Relaxed structures from a DFT study of a free-standing (001) film of 6 cation layers cut from monoclinic (P21/c) HfO2; 1×2 cell, bare

They can include metastable forms, forms that only their symmetry keeps from distorting, and reference structures, such as a clean host or a free molecule. Many lattices were held, and may come from another functional. Learned potentials proposed many of the starting structures, and made any amorphous part.

A film (24 Hf and 48 O atoms), relaxed in r2SCAN+rVV10:
72
Lattice="5.0868 0 0 0 10.3658 0 0 0 29.3" pbc="T T F"
O 4.28 1.923 6.983
O 4.059 6.511 7.058
O 4.82 9.475 7.199
O 1.382 4.27 7.305
Hf 3.477 0.424 7.898
Hf 2.803 5.435 8.049
Hf 0.356 2.905 8.231
Hf 4.898 7.857 8.3
O 1.845 1.561 8.583
O 1.613 6.942 8.587
O 3.742 3.924 9.188
O 3.424 9.127 9.347
O 4.242 1.271 9.58
O 3.907 6.453 9.666
O 0.995 3.586 10.143
O 0.723 8.686 10.145
Hf 2.57 2.328 10.476
Hf 2.421 7.645 10.543
Hf 4.725 4.956 10.927
Hf 4.721 10.124 10.971
O 1.345 0.91 11.259
O 1.281 6.113 11.258
O 3.177 3.833 11.869
O 3.141 9.034 11.957
O 3.652 1.329 12.161
O 3.626 6.505 12.189
O 0.398 4.262 12.788
O 0.4 9.454 12.82
Hf 2.083 0.227 13.141
Hf 2.081 5.407 13.116
Hf 4.287 2.812 13.55
Hf 4.274 7.976 13.565
O 0.881 1.685 13.882
O 0.895 6.875 13.865
O 2.722 3.922 14.514
O 2.721 9.11 14.533
O 3.206 1.262 14.787
O 3.208 6.44 14.767
O 5.047 3.499 15.419
O 5.034 8.674 15.436
Hf 1.654 7.573 15.735
Hf 1.641 2.372 15.75
Hf 3.845 4.956 16.159
Hf 3.848 10.142 16.184
O 0.443 0.922 16.512
O 0.442 6.095 16.48
O 2.276 3.855 17.139
O 2.302 9.045 17.111
O 2.787 6.516 17.343
O 2.751 1.351 17.432
O 4.583 4.274 18.042
O 4.647 9.437 18.043
Hf 1.207 5.426 18.329
Hf 1.204 0.228 18.373
Hf 3.359 2.856 18.824
Hf 3.507 7.905 18.757
O 4.934 1.599 19.157
O 0.119 6.864 19.155
O 2.021 9.097 19.634
O 1.687 3.913 19.721
O 2.504 6.424 19.953
O 2.186 1.261 20.113
O 4.084 3.624 20.718
O 4.315 8.608 20.713
Hf 1.03 7.694 21.001
Hf 0.486 2.28 21.069
Hf 3.125 10.115 21.252
Hf 2.452 4.761 21.402
O 4.547 0.915 21.994
O 1.109 6.075 22.102
O 1.869 9.039 22.242
O 1.649 3.262 22.317

A film (24 Hf and 48 O atoms), relaxed in r2SCAN+rVV10:
72
Lattice="5.0868 0 0 0 10.3658 0 0 0 29.3" pbc="T T F"
O 4.271 7.098 7.017
O 4.049 1.32 7.102
O 4.801 4.283 7.232
O 1.376 9.447 7.335
Hf 3.467 5.603 7.935
Hf 2.789 0.247 8.09
Hf 4.885 2.669 8.34
Hf 0.347 8.085 8.263
O 1.599 1.753 8.628
O 1.834 6.739 8.617
O 3.736 9.103 9.22
O 3.414 3.942 9.389
O 4.232 6.451 9.616
O 3.893 1.269 9.712
O 0.714 3.504 10.178
O 0.992 8.773 10.17
Hf 2.559 7.507 10.511
Hf 2.407 2.462 10.584
Hf 4.71 4.938 11.009
Hf 4.718 10.135 10.962
O 1.268 0.935 11.303
O 1.334 6.09 11.295
O 3.172 9.011 11.897
O 3.133 3.845 11.999
O 3.616 1.313 12.245
O 3.642 6.505 12.196
O 0.397 9.435 12.813
O 0.393 4.26 12.855
Hf 2.068 0.222 13.159
Hf 2.073 5.406 13.179
Hf 4.266 2.791 13.61
Hf 4.279 7.994 13.578
O 0.881 1.676 13.92
O 0.874 6.867 13.91
O 2.723 9.108 14.535
O 2.715 3.927 14.577
O 3.195 1.266 14.846
O 3.2 6.449 14.821
O 5.046 8.688 15.439
O 5.038 3.49 15.467
Hf 1.635 2.371 15.799
Hf 1.633 7.554 15.781
Hf 3.844 4.954 16.207
Hf 3.847 10.135 16.201
O 0.444 0.908 16.544
O 0.448 6.093 16.534
O 2.306 9.016 17.143
O 2.304 3.834 17.163
O 2.765 1.308 17.49
O 2.768 6.492 17.477
O 4.638 9.422 18.04
O 4.634 4.248 18.05
Hf 1.187 0.225 18.426
Hf 1.191 5.407 18.424
Hf 3.431 2.811 18.816
Hf 3.432 7.992 18.807
O 0.011 1.664 19.203
O 0.014 6.849 19.197
O 1.958 3.971 19.72
O 1.963 9.153 19.711
O 2.322 1.307 20.224
O 2.323 6.489 20.216
O 4.328 3.631 20.625
O 4.333 8.818 20.616
Hf 0.745 2.412 21.131
Hf 0.745 7.595 21.123
Hf 3.097 4.941 21.371
Hf 3.101 10.123 21.369
O 4.66 1.007 21.939
O 4.66 6.193 21.933
O 1.875 3.665 22.283
O 1.878 8.845 22.276

A film (24 Hf and 48 O atoms), relaxed in r2SCAN+rVV10:
72
Lattice="5.0868 0 0 0 10.3658 0 0 0 29.2" pbc="T T F"
O 4.042 1.514 7.008
O 4.042 6.697 7.008
O 1.262 4.169 7.345
O 1.262 9.352 7.345
Hf 2.818 0.238 7.917
Hf 2.819 5.421 7.917
Hf 0.088 2.769 8.157
Hf 0.088 7.952 8.158
O 1.586 1.545 8.668
O 1.586 6.728 8.668
O 3.599 3.874 9.065
O 3.599 9.057 9.065
O 3.957 1.211 9.575
O 3.957 6.394 9.575
O 0.824 3.52 10.08
O 0.824 8.703 10.08
Hf 2.486 2.37 10.477
Hf 2.486 7.553 10.477
Hf 4.731 4.955 10.86
Hf 4.731 10.138 10.86
O 1.28 0.941 11.246
O 1.28 6.124 11.246
O 3.156 3.871 11.8
O 3.156 9.053 11.8
O 3.613 1.343 12.141
O 3.613 6.526 12.141
O 0.394 4.263 12.739
O 0.394 9.446 12.739
Hf 2.072 0.227 13.086
Hf 2.072 5.41 13.086
Hf 4.287 2.811 13.496
Hf 4.287 7.994 13.496
O 0.874 1.676 13.841
O 0.874 6.859 13.841
O 2.729 3.92 14.45
O 2.729 9.103 14.45
O 3.199 1.265 14.75
O 3.199 6.448 14.75
O 5.054 3.509 15.359
O 5.054 8.692 15.359
Hf 1.642 2.373 15.704
Hf 1.642 7.556 15.704
Hf 3.856 4.958 16.114
Hf 3.856 10.14 16.114
O 0.448 0.921 16.461
O 0.448 6.104 16.461
O 2.316 3.842 17.059
O 2.316 9.025 17.059
O 2.773 1.314 17.4
O 2.773 6.497 17.4
O 4.648 4.244 17.954
O 4.648 9.426 17.954
Hf 1.197 0.23 18.34
Hf 1.197 5.413 18.34
Hf 3.442 2.815 18.723
Hf 3.442 7.998 18.724
O 0.017 1.665 19.12
O 0.017 6.848 19.12
O 1.971 3.974 19.625
O 1.971 9.157 19.625
O 2.329 1.311 20.135
O 2.329 6.494 20.135
O 4.342 3.64 20.532
O 4.342 8.823 20.532
Hf 0.753 2.417 21.042
Hf 0.753 7.599 21.043
Hf 3.109 4.947 21.283
Hf 3.11 10.13 21.283
O 4.667 1.017 21.855
O 4.667 6.199 21.855
O 1.886 3.671 22.192
O 1.886 8.854 22.192
